Relaxed structures: In(101) on ZnO(11−20) (wurtzite structure)

The metal film is strained to fit the substrate, and the learned potential PET-MAD placed it. DFT then relaxed the substrate's upper half and the film's two nearest planes, with the rest of the film rigid.

The strained film alone (24 In atoms), relaxed in r2SCAN+rVV10:
24
Lattice="-5.5862 0 0 0 -10.391 0 0 0 29.8052" pbc="T T F"
In -4.161 -6.594 16.345
In -1.362 -4.847 16.349
In -1.344 -1.384 16.291
In -4.186 -10.091 16.42
In -1.401 -8.258 16.367
In -4.168 -3.137 16.369
In -2.267 -10.011 18.978
In -5.069 -8.299 18.987
In -2.286 -6.534 19.009
In -5.082 -4.855 19
In -2.303 -3.053 18.979
In -5.096 -1.409 19.005
In -0.452 -10.012 21.578
In -3.245 -8.28 21.578
In -0.452 -6.549 21.578
In -3.245 -4.817 21.578
In -0.452 -3.085 21.578
In -3.245 -1.353 21.578
In -4.085 -10.181 24.277
In -1.292 -8.449 24.277
In -4.085 -6.717 24.277
In -1.292 -4.985 24.277
In -4.085 -3.253 24.277
In -1.292 -1.522 24.277

The substrate's slab alone (24 O and 24 Zn atoms), relaxed in r2SCAN+rVV10:
48
Lattice="-5.5862 0 0 0 -10.391 0 0 0 29.8052" pbc="T T F"
O -1.825 -9.733 5.5
O -3.763 -7.137 5.501
O -1.825 -4.538 5.5
O -3.763 -1.941 5.501
Zn -2.074 -7.907 5.732
Zn -3.511 -5.309 5.737
Zn -2.074 -2.711 5.732
Zn -3.511 -0.114 5.737
Zn -0.907 -10.369 7.08
O -4.639 -9.743 7.119
Zn -4.68 -7.77 7.082
O -0.948 -7.146 7.118
Zn -0.907 -5.173 7.08
O -4.639 -4.547 7.119
Zn -4.68 -2.575 7.082
O -0.948 -1.95 7.118
O -1.862 -9.767 8.748
Zn -1.862 -7.795 8.748
O -3.724 -7.169 8.748
Zn -3.724 -5.197 8.748
O -1.862 -4.571 8.748
Zn -1.862 -2.6 8.748
O -3.724 -1.973 8.748
Zn -3.724 -0.002 8.748
Zn -4.667 -7.803 10.336
Zn -0.919 -5.205 10.335
Zn -4.667 -2.607 10.336
Zn -0.919 -0.009 10.335
O -4.639 -9.776 10.368
O -0.946 -7.178 10.367
O -4.639 -4.58 10.368
O -0.946 -1.983 10.367
O -1.837 -9.767 11.971
Zn -1.897 -7.798 12.016
O -3.747 -7.169 11.971
Zn -3.688 -5.201 12.016
O -1.837 -4.571 11.971
Zn -1.897 -2.603 12.016
O -3.747 -1.974 11.971
Zn -3.688 -0.005 12.016
Zn -4.866 -7.937 13.357
Zn -0.717 -5.339 13.357
Zn -4.866 -2.741 13.357
Zn -0.717 -0.143 13.357
O -4.613 -9.763 13.593
O -0.97 -7.165 13.593
O -4.613 -4.567 13.593
O -0.97 -1.969 13.593

The strained film alone (24 In atoms), relaxed in r2SCAN+rVV10:
24
Lattice="-5.5862 0 0 0 -10.391 0 0 0 29.8052" pbc="T T F"
In -2.803 -9.383 15.864
In -0.009 -7.651 15.864
In -2.803 -5.919 15.864
In -0.009 -4.188 15.864
In -2.803 -2.456 15.864
In -0.009 -0.724 15.864
In -0.865 -9.411 18.496
In -3.658 -7.68 18.496
In -0.865 -5.948 18.496
In -3.658 -4.216 18.496
In -0.865 -2.484 18.496
In -3.658 -0.752 18.496
In -4.55 -9.595 21.089
In -1.757 -7.863 21.089
In -4.55 -6.131 21.089
In -1.757 -4.399 21.089
In -4.55 -2.667 21.089
In -1.757 -0.936 21.089
In -2.598 -9.763 23.789
In -5.391 -8.031 23.789
In -2.598 -6.299 23.789
In -5.391 -4.568 23.789
In -2.598 -2.836 23.789
In -5.391 -1.104 23.789
